Relaxed surfaces of Fe3InSn2 (P6/mmm)

Miller indices refer to the conventional cell with roughly a = 5.3 Å, c = 4.4 Å. A slab's termination, or an adsorbate's site, needn't be the most stable one. Unless it was free, the lattice is the bulk crystal's, which may come from another functional.

A (0001) slab (12 Fe, 4 In and 8 Sn atoms, net moment 1 μB), relaxed in r2SCAN with the first 12 atoms held:
24
Lattice="5.3135 0 0 -2.6568 4.6017 0 0 0 29.9041" pbc="T T F"
Sn 2.657 1.534 11.617
Sn 0 3.068 11.617
In 0 0 13.84
Fe 2.657 0 13.84
Fe -1.328 2.301 13.84
Fe 1.328 2.301 13.84
Sn 2.657 1.534 16.064
Sn 0 3.068 16.064
In 0 0 18.287
Fe 2.657 0 18.287
Fe -1.328 2.301 18.287
Fe 1.328 2.301 18.287
Sn 2.657 1.534 7.088
Sn 0 3.068 7.088
In 0 0 9.244
Fe 2.657 0 9.396
Fe -1.328 2.301 9.396
Fe 1.328 2.301 9.396
Sn 2.657 1.534 20.513
Sn 0 3.068 20.513
Fe 2.657 0 22.768
Fe -1.328 2.301 22.768
Fe 1.328 2.301 22.768
In 0 0 23.308

A (0001) slab (24 Fe, 8 In and 16 Sn atoms), relaxed in r2SCAN:
48
Lattice="5.3135 0 0 0 9.2033 0 0 0 32.1275" pbc="T T F"
Sn 0 6.027 7.123
Sn 2.657 7.778 7.123
In 2.657 4.605 8.984
In 0 9.2 8.984
Fe 1.328 2.301 9.313
Fe 3.985 2.301 9.313
Fe 2.657 0.011 9.39
Fe 0 4.59 9.39
Fe 1.328 6.902 9.408
Fe 3.985 6.902 9.408
Sn 2.657 1.534 11.593
Sn 0 3.068 11.593
Sn 0 6.138 11.622
Sn 2.657 7.667 11.622
Fe 2.657 0 13.837
Fe 1.328 2.301 13.823
Fe 3.985 2.301 13.823
Fe 0 4.602 13.837
In 2.657 4.604 13.811
In 0 9.201 13.811
Fe 1.328 6.902 13.857
Fe 3.985 6.902 13.857
Sn 2.657 1.532 16.058
Sn 0 3.07 16.058
Sn 0 6.134 16.071
Sn 2.657 7.671 16.071
In 0 0.002 18.318
Fe 2.657 0 18.292
Fe 1.328 2.301 18.272
Fe 3.985 2.301 18.272
Fe 0 4.602 18.292
In 2.657 4.6 18.318
Fe 1.328 6.902 18.306
Fe 3.985 6.902 18.306
Sn 2.657 1.536 20.506
Sn 0 3.066 20.506
Sn 0 6.136 20.537
Sn 2.657 7.669 20.537
Fe 1.328 2.301 22.72
Fe 3.985 2.301 22.72
Fe 0 4.613 22.739
Fe 2.657 9.192 22.739
Fe 1.328 6.902 22.816
Fe 3.985 6.902 22.816
In 0 0.003 23.144
In 2.657 4.598 23.144
Sn 2.657 1.426 25.006
Sn 0 3.176 25.006

A (10-10) slab (18 Fe, 6 In and 12 Sn atoms), relaxed in r2SCAN:
36
Lattice="5.3135 0 0 0 8.8937 0 0 0 28.145" pbc="T T F"
In 0 4.447 7.015
Fe 2.657 4.447 7.413
Sn 2.657 2.132 8.485
Sn 2.657 6.761 8.485
Fe 1.317 0 9.538
Fe 3.997 0 9.538
Fe 1.344 4.447 9.457
Fe 3.969 4.447 9.457
Sn 0 2.236 10.131
Sn 0 6.658 10.131
Fe 0 0 11.724
Fe 0 4.447 11.733
In 2.657 4.447 11.746
In 2.657 0 11.82
Sn 0 2.221 13.277
Sn 0 6.673 13.277
Fe 1.335 4.447 14.047
Fe 3.978 4.447 14.047
Fe 1.322 0 14.098
Fe 3.992 0 14.098
Sn 2.657 2.226 14.867
Sn 2.657 6.668 14.867
In 0 4.447 16.324
In 0 0 16.398
Fe 2.657 0 16.411
Fe 2.657 4.447 16.42
Sn 2.657 2.211 18.013
Sn 2.657 6.683 18.013
Fe 1.34 4.447 18.606
Fe 3.974 4.447 18.606
Fe 1.313 0 18.687
Fe 4.001 0 18.687
Sn 0 2.314 19.659
Sn 0 6.579 19.659
Fe 0 0 20.731
In 2.657 0 21.129

A (20-21) slab (18 Fe, 6 In and 12 Sn atoms), relaxed in r2SCAN:
36
Lattice="5.3135 0 0 2.6568 10.0137 0 0 0 25.2387" pbc="T T F"
Sn 5.314 0.459 7.067
In 5.314 8.026 7.365
Sn 2.657 5.231 7.546
Fe 1.255 2.79 7.572
Fe 4.058 2.79 7.572
Fe 2.657 7.847 7.65
Sn 5.314 4.57 9.111
In 2.657 1.724 9.545
Fe 5.314 1.855 9.547
Fe 3.981 6.86 9.501
Fe 6.646 6.86 9.501
Sn 2.657 9.205 9.908
Sn 5.314 8.469 11.263
In 2.657 5.744 11.529
Fe 5.314 5.799 11.54
Fe 1.333 0.772 11.64
Fe 3.98 0.772 11.64
Sn 5.314 3.111 11.911
Sn 2.657 2.394 13.327
Fe 1.323 4.733 13.598
Fe 3.991 4.733 13.598
Fe 5.314 9.719 13.699
In 2.657 9.775 13.709
Sn 5.314 7.049 13.975
Sn 2.657 6.313 15.33
Fe 2.657 3.65 15.691
In 5.314 3.782 15.693
Fe 3.981 8.658 15.737
Fe 6.646 8.658 15.737
Sn 2.657 0.934 16.127
Fe 2.657 7.671 17.588
Sn 5.314 0.273 17.692
Fe 1.401 2.714 17.665
Fe 3.912 2.714 17.665
In 5.314 7.493 17.873
Sn 2.657 5.044 18.171

A (30-31) slab (48 Fe, 16 In and 32 Sn atoms), relaxed in r2SCAN:
96
Lattice="5.3135 0 0 0 28.2239 0 0 0 27.3904" pbc="T T F"
In 0 28.196 7.012
Fe 2.657 28.07 7.396
Sn 2.657 25.505 7.648
Sn 0 20.757 7.808
Fe 1.253 23.12 7.983
Fe 4.06 23.12 7.983
In 2.657 18.404 8.449
Fe 0 18.269 8.762
Sn 0 15.673 9.033
Sn 2.657 1.716 9.168
Sn 2.657 10.897 9.245
Sn 0 25.107 9.28
Fe 1.342 27.418 9.323
Fe 3.971 27.418 9.323
Fe 1.403 13.269 9.406
Fe 3.911 13.269 9.406
In 0 8.531 9.908
In 2.657 22.376 10.09
Fe 0 22.504 10.072
Fe 2.657 8.416 10.22
Sn 2.657 5.839 10.53
Sn 0 1.112 10.673
Sn 2.657 15.249 10.679
Fe 1.327 17.568 10.734
Fe 3.987 17.568 10.734
Sn 0 19.937 10.809
Fe 1.32 3.441 10.859
Fe 3.994 3.441 10.859
In 0 12.487 11.507
Fe 2.657 12.635 11.502
Fe 0 26.716 11.477
In 2.657 26.687 11.496
Sn 0 5.367 12.158
Fe 1.332 7.703 12.194
Fe 3.982 7.703 12.194
Sn 0 24.105 12.235
Sn 2.657 10.062 12.264
Sn 2.657 19.415 12.251
Fe 1.334 21.752 12.3
Fe 3.98 21.752 12.3
Fe 0 2.726 12.936
In 0 16.766 12.898
Fe 2.657 16.823 12.906
In 2.657 2.741 13.053
Sn 0 0.108 13.637
Fe 1.318 11.873 13.723
Fe 3.995 11.873 13.723
Sn 2.657 14.223 13.662
Sn 2.657 23.611 13.728
Fe 1.318 25.961 13.666
Fe 3.995 25.961 13.666
Sn 0 9.502 13.752
In 2.657 6.869 14.336
Fe 0 6.884 14.453
Fe 2.657 21.011 14.484
In 0 21.068 14.492
Fe 1.334 16.082 15.089
Fe 3.98 16.082 15.089
Sn 2.657 18.419 15.139
Sn 2.657 27.772 15.125
Fe 1.331 1.907 15.195
Fe 3.982 1.907 15.195
Sn 0 4.243 15.232
Sn 0 13.729 15.155
Fe 0 11.118 15.913
In 2.657 11.147 15.893
Fe 2.657 25.198 15.887
In 0 25.347 15.883
Fe 1.32 6.169 16.53
Fe 3.994 6.169 16.53
Sn 0 17.897 16.581
Sn 0 8.498 16.716
Fe 1.327 20.266 16.656
Fe 3.987 20.266 16.656
Sn 2.657 22.585 16.711
Sn 2.657 3.771 16.859
Fe 2.657 1.194 17.169
Fe 0 15.33 17.318
In 2.657 15.458 17.3
In 0 1.079 17.481
Fe 1.403 24.565 17.984
Fe 3.911 24.565 17.984
Fe 1.342 10.416 18.067
Fe 3.971 10.416 18.067
Sn 0 12.727 18.109
Sn 2.657 26.937 18.145
Sn 2.657 7.893 18.221
Sn 0 22.161 18.357
Fe 0 19.565 18.627
In 2.657 19.429 18.941
Fe 1.253 14.713 19.406
Fe 4.06 14.713 19.406
Sn 0 17.076 19.582
Sn 2.657 12.328 19.741
Fe 2.657 9.764 19.993
In 0 9.638 20.378
